Relaxed structures: I-42d ZnGeP2(110) on P2/c InTaO4(110)

2 cells of ZnGeP2(110) on 2 of InTaO4(110), with [1-10] along [1-10]; the film is strained by −1.6% and −3.6% in the plane and +1.8% along its normal. The learned potential PET-MAD placed the film on the substrate, for up to three pairs of terminations. DFT then relaxed up to 6 Å on each side of the interface, with the rest of the substrate held and the rest of the film rigid, and the same atoms of each slab alone.

The interface (24 Ge, 20 In, 80 O, 48 P, 20 Ta and 24 Zn atoms), relaxed in r2SCAN+rVV10:
216
Lattice="-0.1122 7.5374 0 -10.3241 0 0 0 0 56" pbc="T T F"
O -8.974 1.103 7.103
O -3.812 1.103 7.103
O -8.515 4.595 7.16
O -3.353 4.595 7.16
In -8.726 6.629 7.741
In -3.564 6.629 7.741
Ta -8.996 2.865 7.825
Ta -3.834 2.865 7.825
O -5.554 3.23 8.244
O -0.392 3.23 8.244
O -6.874 7.229 8.373
O -1.712 7.229 8.373
O -8.117 2.599 9.45
O -2.955 2.599 9.45
O -9.749 6.267 9.549
O -4.587 6.267 9.549
Ta -6.271 7.185 10.108
Ta -1.109 7.185 10.108
In -6.273 3.436 10.172
In -1.111 3.436 10.172
O -5.437 1.384 10.354
O -0.275 1.384 10.354
O -7.209 5.309 10.38
O -2.047 5.309 10.38
O -7.823 0.034 11.153
O -2.661 0.034 11.153
O -9.64 3.963 11.221
O -4.478 3.963 11.221
In -8.837 1.865 11.433
In -3.675 1.865 11.433
Ta -8.861 5.675 11.415
Ta -3.699 5.675 11.415
O -5.333 6.632 11.952
O -0.171 6.632 11.952
O -7.071 2.865 12.117
O -1.909 2.865 12.117
O -8.115 5.548 13.145
O -2.953 5.548 13.145
O -9.806 1.784 13.303
O -4.644 1.784 13.303
Ta -6.284 2.767 13.835
Ta -1.122 2.767 13.835
In -6.34 6.556 13.819
In -1.178 6.556 13.819
O -5.534 4.492 14.027
O -0.372 4.492 14.027
O -7.225 0.878 14.06
O -2.063 0.878 14.06
O -7.925 3.117 14.897
O -2.763 3.117 14.897
O -9.728 7.04 14.93
O -4.566 7.04 14.93
Ta -8.865 1.229 15.122
Ta -3.703 1.229 15.122
In -8.921 4.977 15.139
In -3.759 4.977 15.139
O -5.344 2.212 15.654
O -0.181 2.212 15.654
O -7.147 5.985 15.812
O -1.985 5.985 15.812
O -8.115 1.113 16.854
O -2.953 1.113 16.854
O -9.918 4.886 17.012
O -4.756 4.886 17.012
In -6.34 2.121 17.528
In -1.178 2.121 17.528
Ta -6.397 5.87 17.545
Ta -1.234 5.87 17.545
O -5.534 0.058 17.737
O -0.372 0.058 17.737
O -7.337 3.981 17.77
O -2.175 3.981 17.77
O -9.728 2.606 18.639
O -4.566 2.606 18.639
O -8.037 6.22 18.607
O -2.875 6.22 18.607
In -8.921 0.543 18.848
In -3.759 0.543 18.848
Ta -8.977 4.332 18.831
Ta -3.816 4.332 18.831
O -5.456 5.315 19.364
O -0.294 5.315 19.364
O -7.147 1.551 19.522
O -1.985 1.551 19.522
O -8.214 4.239 20.555
O -3.046 4.239 20.556
O -4.753 0.448 20.728
O -9.925 0.451 20.713
Ta -6.401 1.403 21.247
Ta -1.239 1.409 21.248
In -6.432 5.204 21.269
In -1.268 5.217 21.261
O -5.648 3.128 21.41
O -0.496 3.14 21.424
O -7.446 7.049 21.466
O -2.285 7.054 21.475
O -8.052 1.792 22.254
O -2.886 1.784 22.274
O -9.852 5.713 22.39
O -4.685 5.705 22.398
In -3.86 3.648 22.477
In -9.031 3.653 22.484
Ta -3.907 7.443 22.567
Ta -9.072 7.451 22.551
O -5.492 0.785 23.134
O -0.325 0.82 23.108
O -7.247 4.501 23.28
O -2.085 4.541 23.29
O -8.316 7.457 24.22
O -4.87 3.499 24.262
O -9.98 3.581 24.321
O -3.154 7.427 24.251
Ta -1.305 4.068 24.943
In -6.339 0.305 25.021
In -1.208 0.483 25.008
Ta -6.453 4.068 24.95
O -2.062 2.459 25.479
O -7.313 2.471 25.642
O -6.881 5.775 25.704
O -1.953 5.696 25.88
P -9.763 0.339 26.849
P -4.526 0.365 26.903
Ge -8.567 2.282 27.045
P -9.886 4.179 27.035
Zn -8.447 6.013 26.969
Zn -3.323 2.358 27.11
P -4.756 4.111 27.052
Ge -3.36 5.861 27.08
Ge -5.824 0.409 28.915
Zn -0.582 0.397 28.922
P -7.205 2.266 28.933
P -1.96 2.275 29.016
Zn -5.877 4.188 29.048
Ge -0.722 4.218 29.039
P -7.243 6.059 28.998
P -2.087 6.084 29.012
P -4.59 0.418 30.889
Zn -8.421 2.286 30.944
Ge -3.257 2.278 30.94
P -9.727 0.384 30.956
P -4.609 4.146 30.983
P -9.762 4.18 30.952
Ge -8.48 6.078 30.953
Zn -3.343 6.079 30.97
Zn -5.819 0.408 32.907
Ge -0.659 0.407 32.907
P -7.168 2.294 32.924
P -2.004 2.265 32.888
Ge -5.877 4.175 32.907
Zn -0.713 4.177 32.907
P -7.222 6.034 32.888
P -2.062 6.063 32.924
P -9.72 0.409 34.843
P -4.614 4.178 34.843
P -4.559 0.381 34.88
Ge -8.43 2.291 34.86
Zn -3.267 2.291 34.86
P -9.777 4.15 34.88
Zn -8.485 6.06 34.86
Ge -3.323 6.06 34.86
Ge -5.821 0.407 36.816
Zn -0.657 0.408 36.817
P -7.166 2.265 36.797
P -2.006 2.294 36.834
Zn -5.875 4.177 36.817
Ge -0.715 4.175 36.816
P -2.06 6.034 36.797
P -7.224 6.063 36.834
P -9.721 0.381 38.79
P -4.557 0.409 38.753
Zn -8.429 2.291 38.769
Ge -3.267 2.291 38.77
P -4.615 4.15 38.79
P -9.776 4.178 38.753
Ge -8.486 6.06 38.77
Zn -3.323 6.06 38.769
Zn -5.819 0.408 40.727
Ge -0.659 0.407 40.726
P -7.168 2.294 40.743
P -2.004 2.265 40.707
Ge -5.877 4.175 40.726
Zn -0.713 4.177 40.727
P -7.222 6.034 40.707
P -2.062 6.063 40.743
P -9.72 0.409 42.662
P -4.559 0.381 42.7
Ge -8.43 2.291 42.679
Zn -3.267 2.291 42.679
P -9.777 4.15 42.7
P -4.614 4.178 42.662
Zn -8.485 6.06 42.679
Ge -3.323 6.06 42.679
Ge -5.83 0.392 44.62
Zn -0.67 0.42 44.612
P -7.176 2.263 44.643
Zn -5.888 4.189 44.612
Ge -0.724 4.161 44.62
P -2.07 6.032 44.643
P -2.038 2.292 44.656
P -7.256 6.06 44.656
P -4.554 0.383 46.539
P -9.772 4.152 46.539
P -9.732 0.42 46.597
Ge -3.304 2.304 46.621
P -4.626 4.189 46.597
Ge -8.522 6.073 46.621
Zn -8.36 2.293 46.728
Zn -3.254 6.062 46.728
Ge -1.069 0.294 48.173
Zn -6.173 0.467 48.176
Ge -6.287 4.063 48.173
Zn -1.067 4.236 48.176
P -2.192 2.23 48.661
P -7.41 5.998 48.661
P -7.347 2.285 48.923
P -2.241 6.054 48.923

The strained slab of I-42d ZnGeP2(110) alone (24 Ge, 48 P and 24 Zn atoms), relaxed in r2SCAN+rVV10:
96
Lattice="-0.1122 7.5374 0 -10.3241 0 0 0 0 35.84" pbc="T T F"
P -9.929 0.389 6.782
P -4.823 4.157 6.782
P -4.779 0.332 7.036
P -9.997 4.1 7.036
Ge -8.876 2.162 7.545
Zn -3.663 2.33 7.543
Ge -3.77 5.931 7.545
Zn -8.881 6.099 7.543
Zn -0.602 0.422 8.988
Zn -5.82 4.19 8.988
Ge -5.878 0.412 9.081
P -7.198 2.309 9.1
Ge -0.772 4.18 9.081
P -2.092 6.078 9.1
P -2.028 2.261 9.163
P -7.246 6.029 9.163
P -4.618 0.4 11.046
P -9.836 4.168 11.046
P -9.746 0.367 11.064
Zn -8.464 2.302 11.097
Ge -3.296 2.265 11.096
P -4.641 4.136 11.064
Ge -8.514 6.034 11.096
Zn -3.358 6.071 11.097
Zn -5.839 0.398 13.035
Ge -0.68 0.396 13.034
P -2.025 2.255 13.015
Ge -5.898 4.165 13.034
Zn -0.734 4.167 13.035
P -7.243 6.024 13.015
P -7.189 2.284 13.051
P -2.083 6.052 13.051
P -9.74 0.399 14.971
P -4.58 0.37 15.008
Ge -8.45 2.28 14.988
Zn -3.287 2.281 14.987
P -9.798 4.139 15.008
P -4.634 4.167 14.971
Zn -8.505 6.05 14.987
Ge -3.344 6.049 14.988
Ge -5.841 0.396 16.944
Zn -0.677 0.398 16.944
P -7.187 2.255 16.924
Zn -5.895 4.167 16.944
Ge -0.736 4.165 16.944
P -2.081 6.024 16.924
P -2.027 2.284 16.961
P -7.245 6.052 16.961
P -9.742 0.37 18.917
P -4.578 0.399 18.88
Zn -8.45 2.281 18.897
Ge -3.288 2.28 18.897
P -4.636 4.139 18.917
P -9.796 4.167 18.88
Ge -8.506 6.049 18.897
Zn -3.344 6.05 18.897
P -2.025 2.255 20.834
P -7.243 6.024 20.834
Zn -5.839 0.398 20.854
Ge -0.68 0.396 20.853
P -7.189 2.284 20.87
Ge -5.898 4.165 20.853
Zn -0.734 4.167 20.854
P -2.083 6.052 20.87
P -9.74 0.399 22.79
P -4.58 0.37 22.827
Ge -8.45 2.28 22.807
Zn -3.287 2.281 22.806
P -9.798 4.139 22.827
P -4.634 4.167 22.79
Zn -8.505 6.05 22.806
Ge -3.344 6.049 22.807
Ge -5.851 0.382 24.747
Zn -0.691 0.41 24.74
Zn -5.909 4.179 24.74
Ge -0.745 4.151 24.747
P -7.196 2.252 24.77
P -2.059 2.281 24.783
P -7.277 6.05 24.783
P -2.09 6.021 24.77
P -9.752 0.41 26.725
P -4.575 0.373 26.666
Ge -3.324 2.294 26.749
P -9.793 4.141 26.666
P -4.646 4.178 26.725
Ge -8.543 6.062 26.749
Zn -8.381 2.283 26.855
Zn -3.275 6.052 26.855
Ge -1.089 0.284 28.3
Zn -6.193 0.457 28.303
Ge -6.308 4.052 28.3
Zn -1.087 4.225 28.303
P -2.213 2.219 28.788
P -7.431 5.988 28.788
P -7.367 2.275 29.051
P -2.261 6.043 29.051
